Relaxed point defects in Ca2PtMnSi2O10 (P2/c)

Each is one defect in a periodic cell, named by the atoms that it adds and removes. Nearby atoms may have rearranged, and its site needn't be the most stable one. Unless it was free, the lattice is the bulk crystal's, which may come from another functional.

One O vacancy (Ca12Mn6O59Pt6Si12), relaxed in r2SCAN:
95
Lattice="6.5206 -8.7121 0.0036 2.9092 8.7121 -6.3334 15.9504 17.4241 -6.3263" pbc="T T T"
Ca 21.443 18.905 -11.13
Si 18.139 20.183 -11.08
Si 21.391 15.763 -11.041
Ca 18.131 23.224 -11.045
O 17.042 19.266 -10.274
O 20.323 14.808 -10.239
O 18.942 12.405 -10.096
O 15.537 16.788 -10.022
Mn 20.678 13.043 -9.5
Pt 17.381 17.422 -9.496
O 22.45 13.624 -8.953
O 19.209 18.05 -8.993
O 12.781 18.061 -9.02
O 15.908 13.683 -8.943
O 14.454 11.28 -8.775
O 11.253 15.565 -8.773
O 21.019 11.293 -8.74
O 17.749 15.598 -8.705
O 16.705 9.535 -7.951
O 13.405 4.935 -7.915
Si 13.424 10.379 -7.87
Si 19.934 10.389 -7.908
Ca 10.16 11.631 -7.911
Ca 16.658 11.687 -7.909
O 19.942 13.645 -7.918
O 13.432 13.669 -7.906
Si 10.171 14.659 -7.933
Si 16.657 14.689 -7.891
Ca 13.402 15.955 -7.902
O 16.624 18.231 -7.89
Ca 13.378 7.237 -7.821
O 9.1 6.843 -7.126
O 15.617 6.877 -7.116
O 18.858 11.313 -7.085
O 15.568 15.588 -7.057
O 7.702 9.3 -7.015
O 5.869 11.252 -7.047
O 12.36 11.3 -7.037
O 10.923 4.9 -6.868
O 10.938 13.644 -6.903
O 17.431 13.671 -6.876
O 14.152 9.346 -6.825
O 20.562 9.361 -6.784
Pt 9.581 8.73 -6.589
Pt 9.365 0.009 -6.267
Mn 12.707 4.33 -6.327
Pt 15.986 8.712 -6.335
Mn 12.702 13.076 -6.32
Mn 19.195 13.078 -6.328
O 11.399 8.083 -5.938
O 14.488 3.763 -5.817
O 4.694 8.112 -5.763
O 17.835 8.082 -5.817
O 9.848 10.592 -5.76
O 14.478 12.487 -5.785
O 7.885 3.735 -5.722
O 6.487 6.141 -5.62
O 13.041 6.096 -5.591
O 19.546 6.131 -5.557
O 16.327 10.558 -5.556
O 9.726 1.825 -5.469
Si 15.279 2.72 -4.843
O 5.409 3.776 -4.764
Ca 8.705 5.793 -4.79
Si 11.969 7.044 -4.786
Si 5.44 7.055 -4.752
O 8.845 7.961 -4.831
O 8.574 -0.741 -4.657
Ca 11.951 1.483 -4.731
Si 8.653 2.758 -4.656
O 11.983 3.758 -4.734
Ca 15.206 5.717 -4.699
O 15.245 7.873 -4.743
Ca 11.937 10.176 -4.711
O 11.987 12.465 -4.744
O 14.194 1.799 -4.038
O 4.397 6.139 -3.877
O 10.902 6.13 -3.936
O 7.576 1.902 -3.735
O 2.935 3.766 -3.702
O 9.457 3.802 -3.696
O 6.184 8.108 -3.736
O 6.015 -0.622 -3.564
Mn 4.714 4.359 -3.17
Mn 11.228 4.37 -3.168
Pt 8.033 8.708 -3.227
Pt 7.835 0.029 -2.906
O 6.486 4.916 -2.606
O 9.72 0.601 -2.488
O 5.053 2.579 -2.464
O 8.317 -1.857 -2.363
Ca 4.046 -1.481 -1.679
Ca 7.283 -5.774 -1.605
Si 7.259 -2.812 -1.579
Si 3.995 1.654 -1.626
